Relaxed structures from a DFT study of Si on Ge's site at the extrinsic stacking fault on (111) in Ge (Fd-3m)

They can include metastable forms, forms that only their symmetry keeps from distorting, and reference structures, such as a clean host or a free molecule. Many lattices were held, and may come from another functional. Learned potentials proposed many of the starting structures, and made any amorphous part.

A periodic cell with the fault and a point defect at one site (167 Ge and 1 Si atoms), relaxed in r2SCAN:
168
Lattice="12.0491 -6.9566 0 0 13.9131 0 0 0 22.9983" pbc="T T T"
Ge 6.025 -3.478 2.44
Ge 10.042 -3.48 2.44
Ge 0.001 -0.001 2.439
Ge 4.017 -0.001 2.437
Ge 8.033 -0.001 2.439
Ge 2.008 3.478 2.437
Ge 6.025 3.478 2.437
Ge 10.04 3.477 2.439
Ge 0.002 6.955 2.44
Ge 4.017 6.956 2.439
Ge 8.032 6.955 2.439
Ge 2.009 10.435 2.44
Ge 8.034 -4.638 3.258
Ge 2.009 -1.158 3.26
Ge 6.025 -1.158 3.259
Ge 10.042 -1.16 3.257
Ge 0.003 2.318 3.26
Ge 4.017 2.319 3.252
Ge 8.032 2.318 3.259
Ge 2.011 5.796 3.259
Ge 6.024 5.796 3.259
Ge 10.042 5.797 3.257
Ge 0.001 9.275 3.258
Ge 4.017 9.275 3.257
Ge 8.033 -4.639 5.717
Ge 2.009 -1.158 5.72
Ge 6.023 -1.157 5.72
Ge 10.04 -1.16 5.716
Ge 0.003 2.318 5.72
Ge 4.016 2.318 5.709
Ge 8.03 2.318 5.719
Ge 2.01 5.794 5.72
Ge 6.023 5.794 5.72
Ge 10.041 5.796 5.716
Ge 0 9.274 5.717
Ge 4.016 9.274 5.716
Ge 10.043 -5.798 6.538
Ge 4.017 -2.32 6.539
Ge 8.032 -2.318 6.538
Ge 2.015 1.162 6.546
Ge 6.019 1.163 6.546
Ge 10.04 1.159 6.538
Ge 0 4.638 6.54
Ge 4.017 4.631 6.546
Ge 8.034 4.638 6.539
Ge 2.009 8.114 6.538
Ge 6.025 8.115 6.538
Ge 0.002 11.595 6.538
Ge 10.048 -5.796 9.019
Ge 8.028 -2.315 9.019
Ge 2.041 1.178 9.031
Ge 5.991 1.178 9.031
Ge 10.035 1.16 9.018
Ge -0.001 4.638 9.02
Ge 4.017 4.599 9.031
Ge 8.034 4.637 9.02
Ge 2.01 8.109 9.018
Ge 6.023 8.109 9.019
Ge 0.005 11.598 9.019
Ge 4.017 11.593 9.02
Ge 8.032 -4.639 9.839
Ge 2.013 -1.152 9.84
Ge 6.018 -1.152 9.84
Ge 10.039 -1.16 9.841
Ge 0.01 2.318 9.84
Si 4.016 2.318 9.838
Ge 8.022 2.318 9.84
Ge 2.012 5.787 9.84
Ge 6.019 5.787 9.84
Ge 10.042 5.797 9.84
Ge -0.001 9.274 9.839
Ge 4.016 9.273 9.841
Ge 8.034 -4.638 12.294
Ge 2.01 -1.16 12.294
Ge 6.024 -1.16 12.294
Ge 10.041 -1.159 12.295
Ge 0.002 2.319 12.294
Ge 4.018 2.319 12.252
Ge 8.033 2.319 12.294
Ge 2.009 5.796 12.294
Ge 6.026 5.796 12.294
Ge 10.043 5.797 12.294
Ge 0.001 9.275 12.294
Ge 4.018 9.274 12.295
Ge 6.025 -3.479 13.115
Ge 10.041 -3.479 13.116
Ge 0.001 0 13.115
Ge 4.017 0.006 13.107
Ge 8.032 0 13.115
Ge 2.014 3.474 13.107
Ge 6.019 3.474 13.107
Ge 10.041 3.478 13.115
Ge 0 6.956 13.115
Ge 4.017 6.955 13.115
Ge 8.033 6.956 13.115
Ge 2.009 10.434 13.116
Ge 6.025 -3.479 15.596
Ge 10.042 -3.479 15.596
Ge 0 -0.001 15.595
Ge 4.017 0.003 15.59
Ge 8.033 -0.001 15.596
Ge 2.012 3.475 15.59
Ge 6.021 3.476 15.59
Ge 10.041 3.477 15.596
Ge 0.001 6.955 15.596
Ge 4.017 6.956 15.596
Ge 8.033 6.956 15.596
Ge 2.009 10.434 15.596
Ge 8.034 -4.638 16.419
Ge 2.011 -1.159 16.416
Ge 6.024 -1.159 16.416
Ge 10.042 -1.16 16.419
Ge 0.003 2.319 16.416
Ge 4.017 2.318 16.42
Ge 8.032 2.319 16.416
Ge 2.01 5.795 16.416
Ge 6.025 5.795 16.416
Ge 10.042 5.797 16.419
Ge 0.001 9.275 16.419
Ge 4.018 9.275 16.419
Ge 8.033 -4.638 18.878
Ge 2.01 -1.16 18.876
Ge 6.024 -1.16 18.876
Ge 10.042 -1.16 18.878
Ge 0.002 2.318 18.876
Ge 4.017 2.318 18.878
Ge 8.032 2.319 18.876
Ge 2.009 5.795 18.876
Ge 6.025 5.795 18.876
Ge 10.042 5.797 18.877
Ge 0.001 9.274 18.878
Ge 4.017 9.274 18.877
Ge 10.043 -5.797 19.696
Ge 4.017 -2.32 19.696
Ge 8.033 -2.319 19.696
Ge 2.01 1.159 19.696
Ge 6.026 1.159 19.696
Ge 10.041 1.159 19.696
Ge 0.001 4.637 19.696
Ge 4.018 4.637 19.696
Ge 8.034 4.637 19.696
Ge 2.01 8.115 19.696
Ge 6.026 8.115 19.696
Ge 0.002 11.594 19.696
Ge 10.042 -5.798 22.157
Ge 4.017 -2.32 22.156
Ge 8.034 -2.32 22.157
Ge 2.009 1.158 22.156
Ge 6.025 1.158 22.156
Ge 10.042 1.159 22.157
Ge 0.001 4.637 22.156
Ge 4.017 4.637 22.156
Ge 8.034 4.637 22.156
Ge 2.009 8.115 22.157
Ge 6.025 8.115 22.157
Ge 0.001 11.593 22.157
Ge 6.026 -3.478 22.977
Ge 10.043 -3.479 22.977
Ge 0.002 -0.001 22.977
Ge 4.018 -0.001 22.976
Ge 8.034 0 22.977
Ge 2.009 3.478 22.976
Ge 6.026 3.478 22.975
Ge 10.042 3.478 22.977
Ge 0.002 6.956 22.977
Ge 4.018 6.956 22.977
Ge 8.034 6.956 22.977
Ge 2.01 10.435 22.977

A periodic cell with the fault and a point defect at one site (167 Ge and 1 Si atoms), relaxed in r2SCAN:
168
Lattice="12.0491 -6.9566 0 0 13.9131 0 0 0 22.9983" pbc="T T T"
Ge 6.026 -3.479 2.438
Ge 10.045 -3.481 2.442
Ge 0.001 -0.001 2.439
Ge 4.017 -0.001 2.439
Ge 8.034 -0.001 2.437
Ge 2.009 3.477 2.439
Ge 6.022 3.476 2.443
Ge 10.041 3.477 2.438
Ge 0.001 6.956 2.438
Ge 4.017 6.956 2.438
Ge 8.033 6.955 2.438
Ge 2.009 10.437 2.443
Ge 8.035 -4.638 3.257
Ge 2.009 -1.156 3.263
Ge 6.026 -1.16 3.256
Ge 10.043 -1.16 3.257
Ge 0.006 2.316 3.264
Ge 4.014 2.316 3.263
Ge 8.033 2.317 3.258
Ge 2.009 5.797 3.256
Ge 6.025 5.797 3.258
Ge 10.042 5.796 3.257
Ge 0.001 9.275 3.257
Ge 4.018 9.276 3.258
Ge 8.034 -4.639 5.715
Ge 2.008 -1.155 5.724
Ge 6.024 -1.16 5.715
Ge 10.042 -1.161 5.715
Ge 0.006 2.315 5.725
Ge 4.011 2.315 5.724
Ge 8.032 2.318 5.716
Ge 2.008 5.796 5.715
Ge 6.024 5.797 5.716
Ge 10.04 5.796 5.715
Ge -0.001 9.274 5.716
Ge 4.016 9.275 5.716
Ge 10.043 -5.798 6.538
Ge 4.017 -2.318 6.539
Ge 8.034 -2.319 6.537
Ge 6.024 1.159 6.539
Ge 10.041 1.158 6.538
Ge 0.002 4.637 6.538
Ge 4.017 4.637 6.538
Ge 8.032 4.637 6.539
Ge 2.008 8.116 6.538
Ge 6.026 8.117 6.538
Ge 0 11.594 6.538
Ge 2.01 1.158 6.58
Ge 10.052 -5.798 9.018
Ge 4.013 -2.311 9.019
Ge 8.034 -2.32 9.018
Si 2.008 1.159 9.021
Ge 6.015 1.158 9.019
Ge 10.041 1.16 9.019
Ge 0.006 4.629 9.018
Ge 4.01 4.629 9.018
Ge 8.031 4.637 9.019
Ge 2.008 8.117 9.019
Ge 6.025 8.116 9.019
Ge 0.004 11.604 9.018
Ge 8.038 -4.64 9.839
Ge 6.025 -1.161 9.839
Ge 10.045 -1.164 9.838
Ge 2.008 -1.122 9.827
Ge 0.032 2.3 9.827
Ge 3.982 2.298 9.826
Ge 8.026 2.316 9.839
Ge 2.007 5.797 9.84
Ge 6.018 5.792 9.84
Ge 10.039 5.796 9.839
Ge 0 9.281 9.839
Ge 4.014 9.28 9.84
Ge 8.035 -4.638 12.293
Ge 2.009 -1.153 12.286
Ge 6.025 -1.159 12.293
Ge 10.043 -1.16 12.293
Ge 0.007 2.316 12.286
Ge 4.012 2.316 12.286
Ge 8.032 2.318 12.293
Ge 2.009 5.797 12.294
Ge 6.024 5.797 12.294
Ge 10.042 5.798 12.294
Ge 0 9.277 12.293
Ge 4.017 9.277 12.294
Ge 6.026 -3.478 13.115
Ge 10.046 -3.481 13.109
Ge 0.001 0 13.115
Ge 4.016 0 13.116
Ge 8.033 -0.001 13.115
Ge 2.009 3.477 13.115
Ge 6.02 3.476 13.11
Ge 10.039 3.478 13.116
Ge 0 6.957 13.115
Ge 4.015 6.958 13.116
Ge 8.032 6.956 13.115
Ge 2.007 10.439 13.11
Ge 6.026 -3.479 15.595
Ge 10.044 -3.48 15.591
Ge 0 -0.001 15.596
Ge 4.016 -0.001 15.596
Ge 8.033 -0.001 15.596
Ge 2.009 3.478 15.596
Ge 6.022 3.477 15.592
Ge 10.04 3.477 15.596
Ge 0 6.957 15.596
Ge 4.016 6.957 15.597
Ge 8.033 6.956 15.596
Ge 2.008 10.437 15.592
Ge 8.035 -4.637 16.417
Ge 2.009 -1.159 16.419
Ge 6.026 -1.16 16.419
Ge 10.042 -1.161 16.417
Ge 0.002 2.318 16.418
Ge 4.017 2.318 16.419
Ge 8.032 2.318 16.417
Ge 2.009 5.797 16.419
Ge 6.025 5.796 16.418
Ge 10.041 5.797 16.419
Ge 0.001 9.277 16.417
Ge 4.017 9.277 16.417
Ge 8.034 -4.638 18.876
Ge 2.008 -1.16 18.878
Ge 6.025 -1.161 18.879
Ge 10.042 -1.161 18.876
Ge 0 2.317 18.877
Ge 4.017 2.318 18.878
Ge 8.032 2.318 18.877
Ge 2.008 5.797 18.879
Ge 6.025 5.795 18.877
Ge 10.041 5.796 18.879
Ge 0.001 9.275 18.877
Ge 4.017 9.275 18.877
Ge 10.042 -5.798 19.697
Ge 4.017 -2.319 19.697
Ge 8.035 -2.32 19.697
Ge 2.009 1.159 19.697
Ge 6.025 1.159 19.697
Ge 10.042 1.159 19.695
Ge 0.001 4.636 19.697
Ge 4.017 4.637 19.698
Ge 8.033 4.637 19.698
Ge 2.01 8.116 19.698
Ge 6.026 8.115 19.695
Ge 0.001 11.593 19.698
Ge 10.042 -5.798 22.157
Ge 4.017 -2.32 22.157
Ge 8.035 -2.321 22.157
Ge 2.009 1.158 22.157
Ge 6.025 1.158 22.157
Ge 10.042 1.159 22.155
Ge 0.001 4.636 22.157
Ge 4.017 4.637 22.158
Ge 8.032 4.636 22.158
Ge 2.009 8.117 22.158
Ge 6.025 8.115 22.155
Ge 0.001 11.593 22.158
Ge 6.026 -3.479 22.976
Ge 10.044 -3.48 22.979
Ge 0.002 -0.001 22.978
Ge 4.017 -0.001 22.977
Ge 8.034 -0.001 22.976
Ge 2.009 3.477 22.978
Ge 6.024 3.476 22.98
Ge 10.042 3.477 22.977
Ge 0.001 6.956 22.976
Ge 4.018 6.956 22.977
Ge 8.034 6.956 22.976
Ge 2.009 10.436 22.98

A periodic cell with the fault and a point defect at one site (167 Ge and 1 Si atoms), relaxed in r2SCAN:
168
Lattice="12.0491 -6.9566 0 0 13.9131 0 0 0 22.9983" pbc="T T T"
Ge 6.026 -3.479 2.438
Ge 10.045 -3.481 2.444
Ge 0.001 -0.001 2.438
Ge 4.016 0 2.438
Ge 8.033 -0.001 2.438
Ge 2.009 3.477 2.438
Ge 6.021 3.476 2.444
Ge 10.04 3.478 2.438
Ge 0 6.957 2.439
Ge 4.015 6.957 2.438
Ge 8.032 6.956 2.439
Ge 2.008 10.438 2.444
Ge 8.034 -4.638 3.258
Ge 2.009 -1.154 3.264
Ge 6.025 -1.16 3.256
Ge 10.042 -1.16 3.258
Ge 0.006 2.315 3.264
Ge 4.012 2.316 3.265
Ge 8.032 2.318 3.257
Ge 2.009 5.796 3.256
Ge 6.024 5.797 3.257
Ge 10.042 5.797 3.256
Ge 0 9.276 3.257
Ge 4.017 9.277 3.257
Ge 8.04 -4.64 5.717
Ge 6.025 -1.161 5.715
Ge 10.046 -1.165 5.716
Ge 2.009 -1.121 5.728
Ge 0.033 2.299 5.726
Ge 3.982 2.298 5.728
Ge 8.027 2.316 5.715
Ge 2.008 5.797 5.715
Ge 6.019 5.792 5.716
Ge 10.039 5.796 5.715
Ge 0.001 9.282 5.716
Ge 4.015 9.281 5.716
Ge 10.053 -5.798 6.538
Ge 4.013 -2.31 6.537
Ge 8.035 -2.32 6.539
Si 2.008 1.159 6.536
Ge 6.015 1.158 6.537
Ge 10.042 1.159 6.537
Ge 0.007 4.629 6.538
Ge 4.01 4.628 6.538
Ge 8.031 4.637 6.537
Ge 2.009 8.117 6.537
Ge 6.025 8.116 6.537
Ge 0.005 11.605 6.538
Ge 10.043 -5.798 9.018
Ge 4.017 -2.319 9.017
Ge 8.033 -2.319 9.019
Ge 2.01 1.159 8.977
Ge 6.025 1.159 9.017
Ge 10.041 1.158 9.018
Ge 0.001 4.638 9.018
Ge 4.018 4.637 9.018
Ge 8.033 4.638 9.018
Ge 2.008 8.116 9.018
Ge 6.026 8.117 9.018
Ge 0.001 11.594 9.018
Ge 8.033 -4.639 9.84
Ge 2.008 -1.155 9.832
Ge 6.024 -1.16 9.839
Ge 10.041 -1.161 9.84
Ge 0.006 2.315 9.831
Ge 4.012 2.316 9.831
Ge 8.033 2.318 9.839
Ge 2.009 5.796 9.84
Ge 6.024 5.797 9.839
Ge 10.041 5.796 9.84
Ge -0.001 9.274 9.839
Ge 4.016 9.275 9.839
Ge 8.035 -4.638 12.294
Ge 2.01 -1.155 12.288
Ge 6.026 -1.159 12.294
Ge 10.043 -1.159 12.294
Ge 0.006 2.317 12.288
Ge 4.015 2.317 12.288
Ge 8.034 2.318 12.293
Ge 2.01 5.798 12.294
Ge 6.026 5.797 12.294
Ge 10.042 5.797 12.294
Ge 0.001 9.276 12.293
Ge 4.018 9.276 12.293
Ge 6.026 -3.478 13.116
Ge 10.045 -3.48 13.112
Ge 0.001 0 13.115
Ge 4.017 0 13.114
Ge 8.034 -0.001 13.116
Ge 2.009 3.478 13.115
Ge 6.023 3.477 13.111
Ge 10.041 3.478 13.116
Ge 0.001 6.957 13.116
Ge 4.017 6.957 13.116
Ge 8.034 6.956 13.116
Ge 2.009 10.438 13.112
Ge 6.026 -3.479 15.596
Ge 10.042 -3.479 15.594
Ge 0.001 0 15.596
Ge 4.017 -0.001 15.596
Ge 8.034 -0.001 15.597
Ge 2.008 3.478 15.596
Ge 6.024 3.477 15.593
Ge 10.041 3.478 15.596
Ge 0.001 6.957 15.596
Ge 4.017 6.956 15.597
Ge 8.033 6.956 15.597
Ge 2.009 10.436 15.593
Ge 8.035 -4.638 16.419
Ge 2.009 -1.159 16.419
Ge 6.026 -1.159 16.42
Ge 10.043 -1.16 16.419
Ge 0.001 2.319 16.419
Ge 4.017 2.318 16.419
Ge 8.033 2.319 16.418
Ge 2.009 5.797 16.42
Ge 6.025 5.796 16.418
Ge 10.042 5.797 16.42
Ge 0.002 9.276 16.418
Ge 4.017 9.276 16.418
Ge 8.033 -4.638 18.878
Ge 2.008 -1.16 18.878
Ge 6.025 -1.161 18.879
Ge 10.041 -1.161 18.878
Ge 0 2.318 18.879
Ge 4.017 2.318 18.878
Ge 8.032 2.318 18.877
Ge 2.008 5.797 18.879
Ge 6.025 5.796 18.878
Ge 10.041 5.797 18.879
Ge 0 9.275 18.877
Ge 4.016 9.275 18.877
Ge 10.041 -5.797 19.698
Ge 4.017 -2.319 19.697
Ge 8.034 -2.32 19.699
Ge 2.009 1.159 19.697
Ge 6.025 1.159 19.697
Ge 10.041 1.159 19.696
Ge 0.001 4.637 19.698
Ge 4.017 4.637 19.697
Ge 8.033 4.637 19.698
Ge 2.009 8.117 19.698
Ge 6.025 8.116 19.696
Ge 0.001 11.594 19.697
Ge 10.041 -5.798 22.158
Ge 4.016 -2.32 22.157
Ge 8.035 -2.321 22.159
Ge 2.009 1.159 22.156
Ge 6.025 1.159 22.157
Ge 10.041 1.159 22.156
Ge 0.001 4.637 22.158
Ge 4.016 4.638 22.157
Ge 8.031 4.636 22.159
Ge 2.008 8.117 22.159
Ge 6.025 8.115 22.156
Ge 0 11.593 22.157
Ge 6.026 -3.479 22.977
Ge 10.044 -3.48 22.981
Ge 0.001 -0.001 22.976
Ge 4.017 0 22.977
Ge 8.034 -0.001 22.977
Ge 2.009 3.478 22.977
Ge 6.023 3.476 22.981
Ge 10.041 3.478 22.977
Ge 0 6.957 22.977
Ge 4.017 6.957 22.977
Ge 8.033 6.956 22.977
Ge 2.009 10.437 22.981

A periodic cell with the fault and a point defect at one site (167 Ge and 1 Si atoms), relaxed in r2SCAN:
168
Lattice="12.0491 -6.9566 0 0 13.9131 0 0 0 22.9983" pbc="T T T"
Ge 6.026 -3.48 2.438
Ge 10.042 -3.48 2.438
Ge 0.002 -0.001 2.438
Ge 4.019 0.005 2.446
Ge 8.034 -0.001 2.438
Ge 2.016 3.473 2.448
Ge 6.021 3.474 2.447
Ge 10.042 3.478 2.438
Ge 0.001 6.956 2.438
Ge 4.018 6.955 2.438
Ge 8.033 6.955 2.438
Ge 2.009 10.435 2.438
Ge 8.034 -4.639 3.257
Ge 2.011 -1.159 3.257
Ge 6.026 -1.161 3.257
Ge 10.043 -1.16 3.256
Ge 0.003 2.319 3.257
Ge 4.019 2.317 3.3
Ge 8.035 2.318 3.256
Ge 2.009 5.796 3.257
Ge 6.026 5.795 3.257
Ge 10.043 5.798 3.256
Ge 0.002 9.275 3.257
Ge 4.017 9.274 3.256
Ge 8.032 -4.638 5.716
Ge 2.012 -1.152 5.715
Ge 6.019 -1.152 5.714
Ge 10.039 -1.159 5.714
Ge 0.011 2.319 5.715
Si 4.017 2.318 5.717
Ge 8.022 2.319 5.715
Ge 2.014 5.787 5.715
Ge 6.019 5.789 5.715
Ge 10.041 5.798 5.714
Ge -0.001 9.276 5.716
Ge 4.015 9.274 5.714
Ge 10.048 -5.795 6.536
Ge 4.017 -2.319 6.536
Ge 8.029 -2.314 6.537
Ge 2.042 1.177 6.524
Ge 5.992 1.178 6.523
Ge 10.035 1.16 6.537
Ge 0 4.639 6.535
Ge 4.018 4.6 6.524
Ge 8.033 4.638 6.536
Ge 2.009 8.11 6.536
Ge 6.023 8.111 6.536
Ge 0.004 11.599 6.537
Ge 10.041 -5.796 9.017
Ge 4.016 -2.318 9.016
Ge 8.031 -2.318 9.017
Ge 12.047 -2.317 9.016
Ge 2.013 1.165 9.009
Ge 6.018 1.164 9.009
Ge 10.04 1.161 9.017
Ge 4.015 4.632 9.009
Ge 8.032 4.639 9.016
Ge 2.007 8.116 9.017
Ge 6.022 8.115 9.017
Ge 0 11.598 9.017
Ge 2.008 -1.155 9.835
Ge 6.022 -1.156 9.835
Ge 10.038 -1.159 9.839
Ge 0.001 2.319 9.834
Ge 4.015 2.32 9.846
Ge 8.029 2.319 9.835
Ge 12.048 2.321 9.838
Ge 2.008 5.795 9.835
Ge 6.02 5.795 9.835
Ge 10.039 5.798 9.839
Ge 4.014 9.276 9.839
Ge 8.03 9.275 9.837
Ge 8.033 -4.637 12.292
Ge 2.009 -1.155 12.291
Ge 6.025 -1.156 12.291
Ge 10.042 -1.158 12.293
Ge 0.002 2.32 12.29
Ge 4.017 2.32 12.298
Ge 8.031 2.319 12.291
Ge 2.009 5.798 12.291
Ge 6.023 5.797 12.291
Ge 10.041 5.799 12.293
Ge 0 9.277 12.292
Ge 4.016 9.277 12.293
Ge 6.024 -3.476 13.113
Ge 10.041 -3.478 13.113
Ge -0.001 0.001 13.115
Ge 4.016 0.001 13.116
Ge 8.033 0.001 13.115
Ge 2.007 3.479 13.116
Ge 6.025 3.479 13.116
Ge 10.039 3.479 13.113
Ge 0.001 6.958 13.113
Ge 4.016 6.957 13.115
Ge 8.03 6.957 13.114
Ge 2.007 10.438 13.114
Ge 6.025 -3.477 15.594
Ge 10.042 -3.478 15.595
Ge 0 0 15.596
Ge 4.017 0 15.597
Ge 8.033 0 15.597
Ge 2.008 3.479 15.597
Ge 6.025 3.479 15.597
Ge 10.04 3.478 15.595
Ge 0.001 6.956 15.595
Ge 4.017 6.957 15.597
Ge 8.032 6.957 15.595
Ge 2.008 10.436 15.595
Ge 8.034 -4.637 16.417
Ge 2.009 -1.159 16.42
Ge 6.026 -1.159 16.42
Ge 10.043 -1.159 16.419
Ge 0.001 2.32 16.419
Ge 4.017 2.32 16.419
Ge 8.034 2.32 16.42
Ge 2.009 5.798 16.419
Ge 6.025 5.798 16.42
Ge 10.041 5.797 16.419
Ge 0.001 9.276 16.418
Ge 4.017 9.277 16.419
Ge 8.033 -4.638 18.877
Ge 2.009 -1.16 18.879
Ge 6.026 -1.16 18.879
Ge 10.043 -1.161 18.879
Ge 0.001 2.318 18.878
Ge 4.017 2.318 18.878
Ge 8.033 2.318 18.879
Ge 2.009 5.797 18.878
Ge 6.025 5.796 18.879
Ge 10.041 5.796 18.879
Ge 0.001 9.274 18.877
Ge 4.018 9.277 18.879
Ge 10.042 -5.798 19.696
Ge 4.018 -2.317 19.7
Ge 8.035 -2.32 19.697
Ge 2.01 1.159 19.698
Ge 6.026 1.159 19.698
Ge 10.043 1.159 19.697
Ge 0.003 4.636 19.7
Ge 4.017 4.637 19.698
Ge 8.033 4.637 19.7
Ge 2.01 8.116 19.697
Ge 6.026 8.116 19.697
Ge 0.001 11.594 19.697
Ge 10.042 -5.799 22.156
Ge 4.018 -2.317 22.161
Ge 8.035 -2.32 22.157
Ge 2.01 1.159 22.158
Ge 6.026 1.158 22.158
Ge 10.043 1.158 22.157
Ge 0.005 4.634 22.161
Ge 4.018 4.636 22.158
Ge 8.032 4.635 22.161
Ge 2.01 8.116 22.156
Ge 6.026 8.115 22.156
Ge 0.001 11.593 22.157
Ge 6.027 -3.479 22.977
Ge 10.043 -3.48 22.977
Ge 0.002 0 22.977
Ge 4.019 0.004 22.983
Ge 8.035 -0.001 22.977
Ge 2.014 3.475 22.985
Ge 6.023 3.475 22.984
Ge 10.043 3.477 22.977
Ge 0.003 6.956 22.977
Ge 4.018 6.955 22.977
Ge 8.034 6.956 22.977
Ge 2.01 10.435 22.977

A periodic cell with the fault and a point defect at one site (167 Ge and 1 Si atoms), relaxed in r2SCAN:
168
Lattice="12.0491 -6.9566 0 0 13.9131 0 0 0 22.9983" pbc="T T T"
Ge 0.003 -0.001 0.02
Ge 6.024 -3.478 2.438
Ge 10.047 -3.488 2.437
Si 0.001 0 2.438
Ge 4.008 0 2.438
Ge 8.033 -0.001 2.438
Ge 2.005 3.47 2.438
Ge 6.026 3.479 2.438
Ge 10.046 3.486 2.438
Ge 0 6.955 2.438
Ge 4.017 6.957 2.438
Ge 8.044 6.956 2.438
Ge 2.004 10.443 2.438
Ge 1.977 -1.14 3.241
Ge 0.003 2.281 3.242
Ge 10.075 5.816 3.242
Ge 8.034 -4.637 3.255
Ge 6.02 -1.158 3.256
Ge 10.043 -1.166 3.255
Ge 4.018 2.319 3.255
Ge 8.038 2.322 3.255
Ge 2.008 5.792 3.255
Ge 6.031 5.8 3.255
Ge 0.001 9.275 3.255
Ge 4.013 9.28 3.256
Ge 8.033 -4.638 5.714
Ge 2.002 -1.157 5.705
Ge 6.023 -1.158 5.714
Ge 10.04 -1.161 5.714
Ge 0 2.312 5.705
Ge 4.016 2.318 5.714
Ge 8.034 2.32 5.714
Ge 2.007 5.795 5.714
Ge 6.025 5.797 5.714
Ge 10.047 5.799 5.705
Ge 0 9.276 5.714
Ge 4.014 9.275 5.714
Ge 10.042 -5.798 6.536
Ge 4.013 -2.317 6.53
Ge 8.032 -2.319 6.536
Ge 2.008 1.159 6.537
Ge 6.026 1.161 6.537
Ge 10.042 1.159 6.537
Ge 0 4.632 6.531
Ge 4.017 4.637 6.537
Ge 8.038 4.641 6.53
Ge 2.007 8.115 6.537
Ge 6.025 8.117 6.537
Ge 0.001 11.595 6.537
Ge 10.041 -5.797 9.017
Ge 4.015 -2.318 9.012
Ge 8.032 -2.319 9.017
Ge 2.008 1.159 9.017
Ge 6.026 1.16 9.018
Ge 10.042 1.159 9.018
Ge 0 4.635 9.013
Ge 4.017 4.637 9.017
Ge 8.035 4.639 9.013
Ge 2.008 8.115 9.018
Ge 6.024 8.116 9.017
Ge 0.001 11.595 9.017
Ge 8.032 -4.638 9.839
Ge 2.008 -1.16 9.84
Ge 6.023 -1.16 9.838
Ge 10.041 -1.161 9.838
Ge 0 2.317 9.839
Ge 4.016 2.318 9.84
Ge 8.033 2.32 9.838
Ge 2.006 5.795 9.838
Ge 6.025 5.796 9.838
Ge 10.041 5.797 9.839
Ge 0 9.275 9.84
Ge 4.015 9.276 9.838
Ge 8.034 -4.637 12.294
Ge 2.01 -1.159 12.295
Ge 6.025 -1.16 12.293
Ge 10.043 -1.159 12.293
Ge 0.001 2.319 12.294
Ge 4.018 2.319 12.294
Ge 8.034 2.32 12.294
Ge 2.009 5.797 12.293
Ge 6.026 5.797 12.293
Ge 10.042 5.798 12.294
Ge 0.001 9.276 12.295
Ge 4.018 9.277 12.293
Ge 6.026 -3.479 13.117
Ge 10.041 -3.479 13.116
Ge 0.001 0 13.116
Ge 4.017 0 13.117
Ge 8.033 0 13.114
Ge 2.009 3.478 13.116
Ge 6.025 3.478 13.117
Ge 10.042 3.479 13.117
Ge 0.001 6.957 13.117
Ge 4.017 6.956 13.114
Ge 8.033 6.956 13.116
Ge 2.009 10.435 13.117
Ge 6.026 -3.479 15.598
Ge 10.041 -3.479 15.597
Ge 0 0 15.597
Ge 4.017 0 15.598
Ge 8.033 -0.001 15.596
Ge 2.008 3.478 15.597
Ge 6.024 3.477 15.598
Ge 10.041 3.479 15.598
Ge 0 6.957 15.598
Ge 4.017 6.956 15.596
Ge 8.033 6.956 15.597
Ge 2.009 10.435 15.598
Ge 8.036 -4.638 16.423
Ge 2.009 -1.159 16.421
Ge 6.026 -1.16 16.42
Ge 10.042 -1.159 16.42
Ge 0.001 2.319 16.42
Ge 4.016 2.318 16.423
Ge 8.034 2.319 16.42
Ge 2.01 5.797 16.419
Ge 6.026 5.797 16.42
Ge 10.042 5.798 16.421
Ge 0.001 9.277 16.423
Ge 4.018 9.275 16.42
Ge 8.036 -4.64 18.883
Ge 2.008 -1.16 18.88
Ge 6.026 -1.161 18.879
Ge 10.042 -1.16 18.878
Ge 0 2.317 18.88
Ge 4.015 2.316 18.883
Ge 8.033 2.318 18.879
Ge 2.008 5.797 18.878
Ge 6.025 5.796 18.878
Ge 10.042 5.797 18.88
Ge 0.001 9.277 18.883
Ge 4.017 9.275 18.879
Ge 10.046 -5.799 19.706
Ge 4.018 -2.319 19.698
Ge 8.035 -2.319 19.698
Ge 2.006 1.157 19.704
Ge 6.026 1.159 19.698
Ge 10.042 1.159 19.698
Ge 0.001 4.637 19.698
Ge 4.017 4.637 19.698
Ge 8.034 4.638 19.698
Ge 2.01 8.115 19.698
Ge 6.026 8.115 19.698
Ge 0.001 11.598 19.704
Ge 10.048 -5.801 22.168
Ge 4.017 -2.319 22.158
Ge 8.034 -2.318 22.157
Ge 2.005 1.155 22.165
Ge 6.026 1.159 22.157
Ge 10.042 1.16 22.157
Ge 0.001 4.636 22.157
Ge 4.017 4.637 22.157
Ge 8.035 4.638 22.157
Ge 2.009 8.115 22.158
Ge 6.025 8.115 22.157
Ge 0.002 11.599 22.165
Ge 6.027 -3.479 22.977
Ge 10.042 -3.479 22.977
Ge 4.018 0 22.977
Ge 8.035 0 22.977
Ge 2.01 3.476 22.977
Ge 6.026 3.479 22.977
Ge 10.044 3.479 22.977
Ge 0.001 6.955 22.976
Ge 4.018 6.956 22.977
Ge 8.035 6.957 22.977
Ge 2.01 10.434 22.977
